Relaxed structures from a DFT study of these cases:
- tetrakis(dimethylamido)hafnium adsorbed on a full inhibitor layer of 1,3-diisopropylimidazol-2-ylidene (bound by IiPr → C9H15N2* + ½ H2; 1.3 per nm²) on bare W(110)
- the reaction Hf(NMe2)4 → Hf(NMe2)3* + NMe2* (Hf(NMe2)4 = tetrakis(dimethylamido)hafnium) at a full inhibitor layer of 1,3-diisopropylimidazol-2-ylidene (bound by IiPr → C9H15N2* + ½ H2; 1.3 per nm²) on bare W(110)
- the reaction Hf(NMe2)4 → C8H23HfN4* + H* (by C-H scission; Hf(NMe2)4 = tetrakis(dimethylamido)hafnium) at a full inhibitor layer of 1,3-diisopropylimidazol-2-ylidene (bound by IiPr → C9H15N2* + ½ H2; 1.3 per nm²) on bare W(110)
- the reaction [C9H15N2]* + Hf(NMe2)4 → NMe2* + [C9H15N2]Hf(NMe2)3* (Hf(NMe2)4 = tetrakis(dimethylamido)hafnium) at a full inhibitor layer of 1,3-diisopropylimidazol-2-ylidene (bound by IiPr → C9H15N2* + ½ H2; 1.3 per nm²) on bare W(110)
- tetrakis(dimethylamido)hafnium adsorbed on a full inhibitor layer of 1,3-diisopropylimidazol-2-ylidene (bound by IiPr → C9H15N2* + ½ H2; 1.3 per nm²), less one molecule per cell, on bare W(110)
- the reaction Hf(NMe2)4 → C8H23HfN4* + H* (by C-H scission; Hf(NMe2)4 = tetrakis(dimethylamido)hafnium) at a full inhibitor layer of 1,3-diisopropylimidazol-2-ylidene (bound by IiPr → C9H15N2* + ½ H2; 1.3 per nm²), less one molecule per cell, on bare W(110)

They can include metastable forms and reference structures, such as a clean host or a free molecule. Learned potentials proposed many of the starting structures, and made any amorphous part.

A slab (C9H15N2W84), relaxed in r2SCAN+rVV10 with the first 42 atoms held:
110
Lattice="12.9382 0 0 -5.9863 11.47 0 0 0 25" pbc="T T F"
W 3.862 0.273 6
W 11.586 0.819 6
W 6.373 1.365 6
W 1.159 1.912 6
W 8.883 2.458 6
W 3.669 3.004 6
W -1.545 3.55 6
W 6.179 4.096 6
W 0.965 4.643 6
W 8.69 5.189 6
W 3.476 5.735 6
W -1.738 6.281 6
W 5.986 6.827 6
W 0.772 7.374 6
W 8.497 7.92 6
W 3.283 8.466 6
W -1.931 9.012 6
W 5.793 9.558 6
W 0.579 10.104 6
W -4.635 10.651 6
W 3.09 11.197 6
W 0 0 8.235
W 7.724 0.546 8.235
W 2.51 1.092 8.235
W 10.235 1.639 8.235
W 5.021 2.185 8.235
W -0.193 2.731 8.235
W 7.531 3.277 8.235
W 2.317 3.823 8.235
W 10.042 4.37 8.235
W 4.828 4.916 8.235
W -0.386 5.462 8.235
W 7.338 6.008 8.235
W 2.124 6.554 8.235
W -3.09 7.101 8.235
W 4.635 7.647 8.235
W -0.579 8.193 8.235
W 7.145 8.739 8.235
W 1.931 9.285 8.235
W -3.283 9.832 8.235
W 4.441 10.378 8.235
W -0.772 10.924 8.235
W 3.86 0.27 10.471
W 11.584 0.816 10.478
W 6.368 1.364 10.475
W 1.156 1.904 10.473
W 8.877 2.454 10.465
W 3.669 3.003 10.477
W -1.548 3.551 10.464
W 6.185 4.102 10.482
W 0.966 4.643 10.475
W 8.695 5.194 10.478
W 3.47 5.726 10.469
W -1.729 6.277 10.454
W 5.975 6.832 10.461
W 0.774 7.376 10.475
W 8.505 7.908 10.472
W 3.285 8.471 10.487
W -1.935 9 10.483
W 5.788 9.574 10.466
W 0.581 10.105 10.471
W -4.635 10.637 10.479
W 3.084 11.191 10.474
W 7.729 0.535 12.638
W 2.486 1.088 12.638
W 10.206 1.667 12.602
W 5.014 2.176 12.644
W -0.204 2.739 12.631
W 7.526 3.258 12.637
W 2.309 3.81 12.647
W 10.044 4.362 12.605
W 4.813 4.904 12.636
W -0.385 5.458 12.616
W 2.125 6.539 12.637
W 4.599 7.616 12.617
W -0.566 8.198 12.624
W 7.127 8.695 12.619
W 1.954 9.293 12.649
W -0.764 10.926 12.632
W 12.895 0.044 12.705
W -3.07 7.086 12.707
W -3.265 9.888 12.709
W 4.468 10.356 12.696
W 7.326 5.966 12.755
C -4.112 8.726 14.274
C 6.959 7.443 14.717
N 7.429 8.799 14.684
H 4.886 10.532 14.733
C 5.977 10.863 14.655
C 8.115 6.548 14.78
N -3.624 7.415 14.768
H 11.909 0.352 15.184
H 6.043 7.258 15.265
H -0.994 8.263 15.341
H 8.142 5.743 15.504
H -1.46 5.835 15.515
C 6.789 9.884 15.516
H -4.411 11.153 15.698
H -2.173 9.464 15.883
C -2.842 7.396 16.052
C -1.776 8.47 16.084
H 9.991 5.212 16.236
H 6.126 9.33 16.19
C -2.224 6.027 16.275
C -5.091 10.594 16.343
H -3.586 7.598 16.837
H -4.51 9.883 16.933
H -5.579 11.292 17.024
H -1.299 8.465 17.065
H -1.744 6.004 17.255

A slab (C17H39HfN6W84), relaxed in r2SCAN+rVV10 with the first 42 atoms held:
147
Lattice="12.9382 0 0 -5.9863 11.47 0 0 0 25" pbc="T T F"
W 3.862 0.273 6
W 11.586 0.819 6
W 6.373 1.365 6
W 1.159 1.912 6
W 8.883 2.458 6
W 3.669 3.004 6
W -1.545 3.55 6
W 6.179 4.096 6
W 0.965 4.643 6
W 8.69 5.189 6
W 3.476 5.735 6
W -1.738 6.281 6
W 5.986 6.827 6
W 0.772 7.374 6
W 8.497 7.92 6
W 3.283 8.466 6
W -1.931 9.012 6
W 5.793 9.558 6
W 0.579 10.104 6
W -4.635 10.651 6
W 3.09 11.197 6
W 0 0 8.235
W 7.724 0.546 8.235
W 2.51 1.092 8.235
W 10.235 1.639 8.235
W 5.021 2.185 8.235
W -0.193 2.731 8.235
W 7.531 3.277 8.235
W 2.317 3.823 8.235
W 10.042 4.37 8.235
W 4.828 4.916 8.235
W -0.386 5.462 8.235
W 7.338 6.008 8.235
W 2.124 6.554 8.235
W -3.09 7.101 8.235
W 4.635 7.647 8.235
W -0.579 8.193 8.235
W 7.145 8.739 8.235
W 1.931 9.285 8.235
W -3.283 9.832 8.235
W 4.441 10.378 8.235
W -0.772 10.924 8.235
W 3.862 0.279 10.462
W 11.58 0.814 10.466
W 6.369 1.361 10.467
W 1.162 1.905 10.459
W 8.873 2.453 10.457
W 3.683 3.025 10.48
W -1.548 3.555 10.462
W 6.178 4.103 10.497
W 0.971 4.658 10.494
W 8.692 5.196 10.476
W 3.465 5.719 10.491
W -1.731 6.286 10.458
W 5.965 6.814 10.483
W 0.768 7.365 10.482
W 8.507 7.909 10.477
W 3.284 8.458 10.49
W -1.934 8.996 10.479
W 5.793 9.571 10.461
W 0.583 10.105 10.465
W -4.635 10.635 10.47
W 3.083 11.19 10.463
W 7.734 0.54 12.636
W 2.491 1.083 12.591
W 10.195 1.662 12.591
W 5.009 2.141 12.632
W -0.289 2.754 12.648
W 7.554 3.251 12.616
W 10.016 4.367 12.58
W 4.624 7.599 12.604
W -0.563 8.193 12.606
W 7.125 8.685 12.614
W 1.953 9.326 12.607
W -0.759 10.92 12.624
W 12.873 0.047 12.698
W 2.292 3.82 12.687
W -0.37 5.456 12.666
W -3.066 7.098 12.739
W -3.239 9.878 12.703
W 4.468 10.364 12.682
W 4.84 4.876 12.829
W 7.357 5.962 12.756
W 2.126 6.599 12.799
H -4.339 11.277 13.704
C -4.081 8.766 14.276
C 0.073 3.857 14.533
H 4.341 2.239 14.67
H -0.138 4.964 14.689
C 8.22 6.58 14.749
C 7.027 7.441 14.672
N 7.453 8.816 14.668
H 4.885 10.566 14.714
C 5.986 10.87 14.669
N -3.568 7.493 14.806
N 1.475 3.59 14.882
N 2.357 7.128 15.046
H 1.182 1.52 15.148
H 6.092 2.534 15.101
H 4.372 7.765 15.06
H 11.916 0.346 15.223
N 4.852 4.256 15.175
C 5.05 2.816 15.314
H -0.615 3.384 15.254
Hf 2.881 5.064 15.31
H 6.149 7.252 15.26
H -1.245 8.665 15.403
H 3.214 9.035 15.437
H 8.28 5.787 15.479
H 0.308 6.888 15.505
H 0.872 8.558 15.492
C 6.754 9.845 15.52
H -1.592 5.943 15.647
C 3.428 7.966 15.581
C 1.588 2.377 15.695
H 6.816 4.676 15.805
C 1.145 7.531 15.768
H 2.628 2.162 15.939
H -4.407 11 15.942
C 5.787 4.843 16.135
H 6.048 9.245 16.106
C -2.92 7.542 16.156
C -1.943 8.695 16.242
H -2.445 9.66 16.191
H 4.822 2.461 16.333
H 5.625 5.913 16.261
C -2.269 6.205 16.461
C -5.197 10.481 16.484
H 1.033 2.493 16.632
H 9.947 5.393 16.561
H 3.57 7.781 16.659
H 1.309 7.485 16.853
H -3.746 7.71 16.865
H 5.664 4.371 17.118
H 0.414 4.55 17.121
H -4.735 9.725 17.121
H -5.716 11.197 17.122
H -1.378 8.631 17.174
N 2.442 5.085 17.362
H -1.702 6.269 17.39
C 1.125 4.821 17.904
H 4.285 5.848 18.062
C 3.294 5.574 18.426
H 0.717 5.706 18.421
H 1.14 4.004 18.645
H 2.865 6.467 18.912
H 3.433 4.821 19.219
